Relaxed surfaces of ZnGaAlO4 (Imma)

Miller indices refer to the conventional cell with roughly a = 5.8 Å, b = 5.9 Å, c = 8.3 Å. A slab's termination, or an adsorbate's site, needn't be the most stable one. Unless it was free, the lattice is the bulk crystal's, which may come from another functional.

A (110) slab (12 Al, 12 Ga, 48 O and 12 Zn atoms), relaxed in r2SCAN:
84
Lattice="8.1992 0 0 0 8.2198 0 0 0 26.2378" pbc="T T F"
Zn 3.267 4.917 7.542
O 1.901 3.802 7.619
O 2.271 0.171 7.835
O 6.27 4.327 7.828
O 3.935 2.01 7.917
O 8.095 5.994 7.929
Ga 8.146 4.077 8.03
O 6.033 7.988 8.04
Ga 4.15 0.135 8.081
Al 2.079 1.973 8.103
O 4.324 6.237 8.084
O 0.215 2.166 8.166
Al 6.291 6.137 8.163
Zn 1.078 7.225 8.817
Zn 5.243 3.056 8.871
Ga 6.251 0.038 9.966
Al 0.058 2.053 10.002
O 2.013 2.183 9.973
O 0.192 3.99 9.993
O 6.072 6.233 10.004
O 4.253 8.071 10.007
O 0.013 0.143 10.094
O 4.052 4.264 10.072
O 2.246 6.085 10.14
Al 4.17 6.193 10.09
O 6.347 2.011 10.151
Ga 2.088 4.11 10.196
Zn 3.177 1.055 11.09
Zn 7.284 5.163 11.098
O 6.343 0.162 11.979
O 8.173 1.995 11.955
O 4.063 6.095 11.982
Ga 0.102 0.007 12.06
Al 6.256 2.069 12.072
Ga 4.228 4.124 12.091
O 2.242 4.278 12.085
Al 2.147 6.195 12.106
O 4.336 2.158 12.212
O 6.176 3.981 12.183
O 0.241 6.247 12.236
O 2.067 8.089 12.172
Zn 5.285 7.182 13.086
Zn 1.103 3.072 13.152
O 6.146 2.137 14.001
O 2.051 6.268 14.026
Ga 2.159 0.014 14.146
Al 4.24 2.085 14.132
O 4.32 3.979 14.066
O 0.211 8.091 14.055
O 4.145 0.168 14.153
Ga 6.285 4.116 14.178
Al 0.131 6.179 14.166
O 2.324 1.985 14.256
O 0.044 4.272 14.259
O 6.413 6.105 14.283
Zn 7.302 1.053 15.14
Zn 3.21 5.165 15.148
Ga 4.299 0 16.042
O 4.142 1.975 16.098
Al 2.217 2.083 16.148
O 6.374 4.253 16.144
O 0.04 6.121 16.086
O 2.335 0.154 16.166
O 0.315 2.123 16.233
O 2.134 3.961 16.231
Al 6.329 6.163 16.236
O 6.195 8.099 16.245
Ga 0.136 4.148 16.272
O 4.374 6.293 16.265
Zn 5.31 3.115 17.42
Zn 1.144 7.166 17.367
Al 0.096 2.027 18.075
Al 4.308 6.082 18.135
O 6.172 6.276 18.071
O 2.063 2.127 18.154
O 0.354 3.878 18.198
Ga 2.237 4.245 18.157
Ga 6.44 8.187 18.208
O 6.491 1.885 18.309
O 2.452 6.12 18.321
O 0.117 0.217 18.409
O 4.116 4.281 18.402
O 4.487 7.912 18.619
Zn 3.12 0.807 18.696

A (110) slab (6 Al, 6 Ga, 24 O and 6 Zn atoms), relaxed in r2SCAN with the first 14 atoms held:
42
Lattice="5.805 0 0 -0.0146 5.805 0 0 0 25.3396" pbc="T T F"
Zn 1.5 2.977 11.069
O 4.384 1.385 11.967
O 4.373 4.589 12.011
Ga 0.075 0.075 12.094
Al 2.977 0.075 12.094
O 1.567 1.366 12.177
O 1.555 4.569 12.221
Zn 4.439 2.978 13.119
O 2.855 0.053 14.017
O 0.253 0.049 14.061
Ga 1.541 1.545 14.144
Al 1.534 4.447 14.144
O 2.828 3.04 14.226
O 0.227 3.037 14.27
Zn 4.963 0.032 7.288
O 1.41 1.689 7.792
O 4.446 4.119 7.86
O 1.408 4.199 7.862
O 4.444 1.681 8.031
Ga 2.843 2.937 8.02
Al 0.101 2.931 8.119
Zn 1.547 0.059 8.907
O 3.121 2.916 9.928
O 5.683 2.916 9.939
O 5.682 0.091 10.025
O 3.106 0.095 10.105
Al 4.395 1.501 10.091
Ga 4.387 4.403 10.108
Zn 4.436 0.1 15.212
O 1.509 1.706 16.108
O 1.504 4.34 16.06
O 4.497 1.719 16.216
Al 0.11 3.022 16.225
O 4.489 4.283 16.201
Ga 2.961 3.024 16.284
Zn 1.567 0.11 17.424
Al 4.499 1.524 18.085
O 5.712 2.981 18.093
O 3.288 2.975 18.207
Ga 4.491 4.519 18.167
O 3.272 0.164 18.285
O 5.705 0.169 18.361

A (001) slab (12 Al, 12 Ga, 48 O and 12 Zn atoms), relaxed in r2SCAN with the first 30 atoms held:
84
Lattice="8.1992 0 0 0.1056 8.1985 0 0 0 26.2697" pbc="T T F"
Zn 5.138 1.025 11.08
Zn 1.091 5.124 11.08
O 1.968 0.083 11.976
O 0.108 1.967 11.976
O 6.121 4.182 11.976
O 4.26 6.066 11.976
Ga 0 0 12.12
Ga 2.076 2.05 12.12
Ga 4.152 4.099 12.12
Ga 6.229 6.149 12.12
O 4.044 2.132 12.265
O 2.184 4.017 12.265
O 8.197 6.232 12.265
O 6.337 8.116 12.265
Zn 7.214 3.074 13.16
Zn 3.167 7.174 13.16
O 2.204 2.176 14.104
O 4.024 3.973 14.104
O 6.357 6.276 14.104
O 8.177 8.072 14.104
Al 6.149 0 14.175
O 4.228 0.127 14.246
O 6.048 1.923 14.246
Al 4.126 2.05 14.175
Al 2.103 4.099 14.175
O 0.181 4.226 14.246
O 2.001 6.022 14.246
Al 0.079 6.149 14.175
Zn 1.038 1.025 15.19
Zn 5.191 5.124 15.19
Zn 5.191 5.124 7.553
O 5.96 0.059 7.852
O 4.315 1.991 7.852
O 2.046 4.289 7.852
O 0.136 5.959 7.852
O 6.377 3.922 8.032
O 4.004 6.326 8.032
Ga 4.063 0.143 8.107
Ga 6.212 1.907 8.107
Ga 0.195 4.061 8.107
Ga 1.987 6.187 8.107
O 8.114 2.162 8.154
O 2.267 8.086 8.154
Zn 3.095 3.056 8.917
Zn 7.286 7.192 8.917
Al 2.03 0.02 10.037
Al 0.047 2.029 10.037
O 6.307 2.188 10.042
O 8.112 3.969 10.042
O 2.269 6.279 10.042
O 4.074 8.06 10.042
O 0.116 0.115 10.126
O 1.96 1.934 10.126
Al 6.224 4.078 10.105
O 4.298 4.242 10.077
O 6.083 6.006 10.077
Al 4.157 6.17 10.105
O 2.038 4.165 16.104
O 0.144 6.083 16.104
O 6.057 0.093 16.152
O 4.218 1.957 16.152
Ga 6.188 2.062 16.166
Ga 4.193 8.187 16.166
O 8.112 2.123 16.32
O 6.274 3.985 16.32
Ga 0.083 4.128 16.288
Ga 2.099 6.12 16.288
O 4.107 6.263 16.32
O 2.269 8.125 16.32
Zn 3.074 3.115 17.47
Zn 7.307 7.133 17.47
Al 1.948 0.002 18.165
Al 0.128 2.047 18.165
O 8.056 3.906 18.203
Al 6.201 4.201 18.165
Al 4.18 6.047 18.165
O 2.325 6.342 18.203
O 0.141 0.207 18.383
O 1.935 1.843 18.383
O 6.374 2.245 18.428
O 4.361 4.237 18.383
O 6.02 6.011 18.383
O 4.007 8.003 18.428
Zn 5.138 1.025 18.759

A (121) slab (10 Al, 10 Ga, 40 O and 10 Zn atoms), relaxed in r2SCAN with the first 26 atoms held:
70
Lattice="5.805 0 0 -2.8433 9.5903 0 0 0 26.3082" pbc="T T F"
O 1.362 2.12 10.879
O 4.565 2.142 10.918
Al 0.067 0.813 11.406
O -1.469 9.074 11.894
O 1.734 9.096 11.933
O 0.048 4.116 12.02
O 3.036 4.223 12.201
Zn 0.115 6.046 12.333
Ga 1.541 2.984 12.647
Al 4.443 2.984 12.647
Ga 3.022 7.779 12.647
Zn 0.123 9.513 12.961
O 0.046 1.745 13.092
O 3.033 1.852 13.273
O -1.496 6.462 13.361
O 1.708 6.484 13.399
Al 3.014 5.155 13.887
O 1.72 3.848 14.414
O 4.321 3.826 14.376
O 2.996 8.458 14.501
O 0.178 8.565 14.682
Zn 0.101 0.798 14.814
Ga 3.007 2.531 15.128
Ga -1.317 7.326 15.128
Al 1.585 7.326 15.128
Zn 0.109 4.265 15.442
O 1.672 0.048 6.749
O 2.887 4.942 6.994
O 0.073 5.039 7.303
Zn 2.929 6.705 7.576
Ga 4.349 3.945 7.744
Ga -0.127 8.632 7.733
Al 1.543 3.987 7.808
Zn 0.657 0.922 8.052
O 2.904 2.757 8.145
O 0.136 2.729 8.241
O 1.291 7.476 8.204
O -1.299 7.308 8.465
Al 0.034 6.023 8.914
O -1.227 4.74 9.513
O 1.383 4.799 9.471
O 0.031 9.391 9.503
O -2.741 9.488 9.677
Zn 2.997 1.782 9.831
Ga 0.066 3.435 10.205
Al -1.364 8.232 10.219
Ga 1.537 8.292 10.167
Zn 2.98 5.183 10.566
O 0.076 7.023 10.554
O 3.014 7.124 10.733
O 3.014 6.098 15.555
O 0.182 6.203 15.682
O 1.72 1.205 15.753
O 4.302 1.203 15.758
Al 0.118 9.564 16.4
O 1.441 8.204 16.831
O -1.12 8.158 16.946
O 3.053 3.234 16.996
O 0.119 3.34 17.139
Ga 4.526 2.001 17.52
Zn 3.224 5.15 17.457
Ga 0.204 6.827 17.549
Zn 3.039 8.85 17.657
O 3.019 0.891 18.011
Al 1.637 2.099 17.984
O 0.157 1.013 18.202
O 1.595 5.81 18.243
O -0.918 5.553 18.39
Al 0.514 4.437 18.584
O 1.413 3.204 19.335

A (013) slab (10 Al, 10 Ga, 40 O and 10 Zn atoms), relaxed in r2SCAN with the first 25 atoms held:
70
Lattice="5.7602 0 0 2.8801 9.6693 0 0 0 26.3406" pbc="T T F"
O 1.556 1.341 10.952
O 4.204 1.341 10.952
Ga 5.76 9.628 11.441
O 4.436 8.247 11.93
O 7.084 8.247 11.93
O 2.88 3.28 12.074
O 5.76 3.34 12.202
Zn 2.88 5.225 12.36
Al 1.44 2.153 12.681
Al 4.32 2.153 12.681
Ga 5.76 6.988 12.681
Zn 2.88 8.75 13.003
O 2.88 0.966 13.16
O 5.76 1.026 13.289
O 4.436 5.729 13.432
O 7.084 5.729 13.432
Ga 5.76 4.347 13.921
O 1.324 2.965 14.41
O 4.436 2.965 14.41
O 5.76 7.668 14.554
O 2.88 7.728 14.682
Zn 5.76 9.613 14.84
Ga 5.76 1.706 15.161
Al 4.32 6.541 15.161
Al 7.2 6.541 15.161
O 4.103 8.933 6.818
O 5.774 4.09 7.109
O 2.901 4.12 7.302
Zn 5.826 5.872 7.608
Al 1.401 3.117 7.841
Al 4.386 3.097 7.847
Ga 3.077 7.903 7.798
Zn 2.335 0.068 8.09
O 5.778 1.921 8.171
O 2.866 1.881 8.275
O 7.39 6.766 8.265
O 4.269 6.567 8.475
Ga 2.916 5.215 8.917
O 1.562 3.912 9.51
O 4.215 3.858 9.528
O 2.905 8.592 9.589
O 5.748 8.644 9.673
Zn 5.739 0.927 9.843
Al 4.336 7.432 10.248
Al 7.212 7.492 10.202
Ga 2.881 2.608 10.256
Zn 5.768 4.382 10.616
O 2.862 6.263 10.605
O 5.79 6.333 10.737
Zn 2.878 3.426 15.537
O 5.742 5.359 15.62
O 2.875 5.404 15.696
O 1.308 0.43 15.828
O 4.439 0.422 15.804
Ga 2.934 8.777 16.469
O 4.194 7.295 16.937
O 7.345 7.373 16.875
O 5.682 2.406 17.026
O 2.922 2.451 17.195
Al 4.264 1.161 17.493
Zn 5.585 4.325 17.47
Ga 2.823 5.99 17.565
Zn 5.773 8.078 17.713
Al 1.396 1.267 17.955
O 5.702 0.134 18.081
O 2.887 0.184 18.174
O 7.168 5.04 18.304
O 3.964 4.786 18.466
Ga 2.519 3.611 18.772
O 1.534 2.297 19.409

A (001) slab (12 Al, 12 Ga, 48 O and 12 Zn atoms), relaxed in r2SCAN:
84
Lattice="5.7602 0 0 0 11.6699 0 0 0 26.4115" pbc="T T F"
O 0 9.032 6.945
O 0 11.414 6.951
O 2.88 8.998 7.137
O 2.88 11.447 7.146
Al 1.427 10.223 7.179
Al 4.334 10.223 7.179
Zn 0 1.122 8.181
Zn 0 7.643 8.162
O 1.605 4.372 8.925
O 4.156 4.372 8.925
Ga 2.88 8.726 9.037
Ga 2.88 0.032 9.051
O 1.545 10.216 9.064
O 4.215 10.216 9.064
O 1.565 1.526 9.227
O 4.195 1.526 9.227
Ga 2.88 3.013 9.206
Ga 2.88 5.734 9.19
O 1.566 7.226 9.202
O 4.194 7.226 9.202
Zn 0 4.375 10.016
Zn 0 10.215 10.223
O 2.88 8.539 11.049
O 2.88 0.213 11.07
O 2.88 2.742 11.135
O 2.88 6.01 11.115
Al 1.438 7.273 11.144
Al 4.323 7.273 11.144
O 0 0.217 11.226
Al 1.443 1.479 11.174
Al 4.317 1.479 11.174
O 0 2.755 11.229
O 0 5.993 11.21
O 0 8.537 11.205
Zn 2.88 10.205 12.109
Zn 2.88 4.383 12.208
O 1.321 7.288 13.047
O 4.44 7.288 13.047
O 1.324 1.464 13.092
O 4.437 1.464 13.092
Ga 0 0 13.206
Ga 0 2.931 13.204
Ga 0 5.835 13.206
Ga 0 8.739 13.208
O 1.324 10.206 13.32
O 4.437 10.206 13.32
O 1.321 4.381 13.364
O 4.44 4.381 13.364
Zn 2.88 7.287 14.203
Zn 2.88 1.465 14.303
O 0 3.133 15.206
O 0 5.676 15.202
O 0 8.915 15.183
Al 1.443 10.191 15.238
Al 4.317 10.191 15.238
O 0 11.452 15.185
Al 1.438 4.397 15.267
Al 4.323 4.397 15.267
O 2.88 5.66 15.297
O 2.88 8.928 15.276
O 2.88 11.457 15.341
O 2.88 3.131 15.363
Zn 0 1.455 16.189
Zn 0 7.295 16.396
O 1.566 4.444 17.21
O 4.194 4.444 17.21
Ga 2.88 5.936 17.221
Ga 2.88 8.656 17.205
O 1.565 10.144 17.185
O 4.195 10.144 17.185
O 1.545 1.454 17.348
O 4.215 1.454 17.348
Ga 2.88 2.944 17.374
Ga 2.88 11.638 17.361
O 1.605 7.298 17.486
O 4.156 7.298 17.486
Zn 0 4.027 18.249
Zn 0 10.548 18.23
Al 1.427 1.447 19.232
Al 4.334 1.447 19.232
O 2.88 0.223 19.265
O 2.88 2.672 19.274
O 0 0.256 19.46
O 0 2.638 19.466
